Relaxed crystal structures

Sc3SiB4 (Pmmm), relaxed in r2SCAN:
{"group": "Pmmm", "cell": {"a": 3.626, "b": 3.146, "c": 8.167}, "sites": [["Sc", "1a", 0, 0, 0], ["Sc", "2r", 0, 0.5, 0.3206], ["B", "2t", 0.5, 0.5, 0.1115], ["B", "2s", 0.5, 0, 0.2172], ["Si", "1d", 0.5, 0, 0.5]]}

Sc3SiB5 (Cmcm), relaxed in r2SCAN:
{"group": "Cmcm", "cell": {"a": 3.571, "b": 35.267, "c": 3.154}, "sites": [["Sc", "4c", 0, 0.4617, 0.25], ["Sc", "4c", 0, 0.6154, 0.25], ["Sc", "4c", 0, 0.3102, 0.25], ["B", "4c", 0, 0.0129, 0.25], ["B", "4c", 0, 0.0642, 0.25], ["B", "4c", 0, 0.9104, 0.25], ["B", "4c", 0, 0.8589, 0.25], ["B", "4c", 0, 0.1656, 0.25], ["Si", "4c", 0, 0.231, 0.25]]}

Sc3SiB5 (Imma), relaxed in r2SCAN:
{"group": "Imma", "cell": {"a": 3.188, "b": 3.633, "c": 34.13}, "sites": [["Sc", "4e", 0, 0.25, 0.0516], ["Sc", "4e", 0, 0.25, 0.2105], ["Sc", "4e", 0, 0.25, 0.3693], ["Si", "4e", 0, 0.25, 0.5196], ["B", "4e", 0, 0.25, 0.5802], ["B", "4e", 0, 0.25, 0.6839], ["B", "4e", 0, 0.25, 0.7367], ["B", "4e", 0, 0.25, 0.8423], ["B", "4e", 0, 0.25, 0.895]]}

Sc2Be15Si2 (R-3m), relaxed in r2SCAN:
{"group": "R-3m", "cell": {"a": 7.648, "c": 11.119}, "sites": [["Sc", "6c", 0, 0, 0.3415], ["Si", "6c", 0, 0, 0.103], ["Be", "9d", 0.5, 0, 0.5], ["Be", "18f", 0.3044, 0, 0], ["Be", "18h", 0.4982, 0.5018, 0.1599]]}

Sc3SiB6 (Imma), relaxed in r2SCAN:
{"group": "Imma", "cell": {"a": 3.568, "b": 3.172, "c": 38.413}, "sites": [["Sc", "4e", 0, 0.25, 0.5353], ["Sc", "4e", 0, 0.25, 0.3942], ["Sc", "4e", 0, 0.25, 0.6773], ["B", "4e", 0, 0.25, 0.0118], ["B", "4e", 0, 0.25, 0.0588], ["B", "4e", 0, 0.25, 0.9176], ["B", "4e", 0, 0.25, 0.8704], ["B", "4e", 0, 0.25, 0.1531], ["B", "4e", 0, 0.25, 0.1984], ["Si", "4e", 0, 0.25, 0.7697]]}

Sc3SiB6 (Cmcm), relaxed in r2SCAN:
{"group": "Cmcm", "cell": {"a": 3.567, "b": 44.521, "c": 5.485}, "sites": [["Sc", "4c", 0, 0.4825, 0.25], ["Sc", "4c", 0, 0.5528, 0.25], ["Sc", "4c", 0, 0.4119, 0.25], ["Sc", "4c", 0, 0.6231, 0.25], ["Sc", "4c", 0, 0.3415, 0.25], ["Sc", "4c", 0, 0.6936, 0.25], ["B", "8f", 0, 0.0176, 0.0831], ["B", "8f", 0, 0.0528, 0.5834], ["B", "8f", 0, 0.088, 0.0833], ["B", "8f", 0, 0.1232, 0.5832], ["B", "8f", 0, 0.1586, 0.0847], ["B", "8f", 0, 0.1915, 0.5933], ["Si", "8f", 0, 0.2341, 0.0341]]}

Sc3SiB6 (Pmma), relaxed in r2SCAN:
{"group": "Pmma", "cell": {"a": 3.165, "b": 3.562, "c": 38.628}, "sites": [["Sc", "2f", 0.25, 0.5, 0.9648], ["Sc", "2f", 0.25, 0.5, 0.1055], ["Sc", "2f", 0.25, 0.5, 0.8242], ["Sc", "2f", 0.25, 0.5, 0.2461], ["Sc", "2f", 0.25, 0.5, 0.6839], ["Sc", "2f", 0.25, 0.5, 0.3868], ["B", "2e", 0.25, 0, 0.0117], ["B", "2e", 0.25, 0, 0.0586], ["B", "2e", 0.25, 0, 0.9179], ["B", "2e", 0.25, 0, 0.8711], ["B", "2e", 0.25, 0, 0.1524], ["B", "2e", 0.25, 0, 0.1992], ["B", "2e", 0.25, 0, 0.7773], ["B", "2e", 0.25, 0, 0.7305], ["B", "2e", 0.25, 0, 0.293], ["B", "2e", 0.25, 0, 0.3399], ["B", "2e", 0.25, 0, 0.6366], ["B", "2e", 0.25, 0, 0.5915], ["Si", "2e", 0.25, 0, 0.4404], ["Si", "2f", 0.25, 0.5, 0.4785]]}

Sc3SiB6 (Pmma), relaxed in PBEsol:
{"group": "Pmma", "cell": {"a": 3.143, "b": 3.523, "c": 38.534}, "sites": [["Sc", "2f", 0.25, 0.5, 0.9649], ["Sc", "2f", 0.25, 0.5, 0.1051], ["Sc", "2f", 0.25, 0.5, 0.8247], ["Sc", "2f", 0.25, 0.5, 0.2453], ["Sc", "2f", 0.25, 0.5, 0.6848], ["Sc", "2f", 0.25, 0.5, 0.3855], ["B", "2e", 0.25, 0, 0.0117], ["B", "2e", 0.25, 0, 0.0584], ["B", "2e", 0.25, 0, 0.9182], ["B", "2e", 0.25, 0, 0.8715], ["B", "2e", 0.25, 0, 0.1519], ["B", "2e", 0.25, 0, 0.1986], ["B", "2e", 0.25, 0, 0.778], ["B", "2e", 0.25, 0, 0.7313], ["B", "2e", 0.25, 0, 0.2921], ["B", "2e", 0.25, 0, 0.3388], ["B", "2e", 0.25, 0, 0.6378], ["B", "2e", 0.25, 0, 0.5928], ["Si", "2e", 0.25, 0, 0.4393], ["Si", "2f", 0.25, 0.5, 0.4779]]}

Sc3SiB6 (P2/m), relaxed in r2SCAN:
{"group": "P2/m", "cell": {"a": 6.317, "b": 3.559, "c": 39.118, "beta": 92.32}, "sites": [["Sc", "2n", 0.1337, 0.5, 0.0348], ["Sc", "2n", 0.6337, 0.5, 0.0348], ["Sc", "2n", 0.401, 0.5, 0.1042], ["Sc", "2n", 0.901, 0.5, 0.1042], ["Sc", "2n", 0.1683, 0.5, 0.1738], ["Sc", "2n", 0.6683, 0.5, 0.1737], ["Sc", "2n", 0.4356, 0.5, 0.2432], ["Sc", "2n", 0.9356, 0.5, 0.2432], ["Sc", "2n", 0.2029, 0.5, 0.3126], ["Sc", "2n", 0.7029, 0.5, 0.3124], ["Sc", "2n", 0.4703, 0.5, 0.3828], ["Sc", "2n", 0.9707, 0.5, 0.3828], ["B", "2m", 0.3779, 0, 0.0116], ["B", "2m", 0.8779, 0, 0.0116], ["B", "2m", 0.3895, 0, 0.0579], ["B", "2m", 0.8894, 0, 0.0579], ["B", "2m", 0.1452, 0, 0.0811], ["B", "2m", 0.6452, 0, 0.0811], ["B", "2m", 0.1568, 0, 0.1274], ["B", "2m", 0.6568, 0, 0.1274], ["B", "2m", 0.4125, 0, 0.1506], ["B", "2m", 0.9125, 0, 0.1506], ["B", "2m", 0.4241, 0, 0.1969], ["B", "2m", 0.924, 0, 0.1969], ["B", "2m", 0.1799, 0, 0.2202], ["B", "2m", 0.6799, 0, 0.2202], ["B", "2m", 0.1914, 0, 0.2664], ["B", "2m", 0.6914, 0, 0.2664], ["B", "2m", 0.4469, 0, 0.2897], ["B", "2m", 0.9475, 0, 0.2897], ["B", "2m", 0.4585, 0, 0.3359], ["B", "2m", 0.9591, 0, 0.3359], ["B", "2m", 0.2146, 0, 0.3593], ["B", "2m", 0.7145, 0, 0.359], ["B", "2m", 0.2258, 0, 0.4041], ["B", "2m", 0.7256, 0, 0.4031], ["Si", "2m", 0.4825, 0, 0.4355], ["Si", "2m", 0.9849, 0, 0.4355], ["Si", "2n", 0.5585, 0.5, 0.4722], ["Si", "2n", 0.9274, 0.5, 0.4722]]}
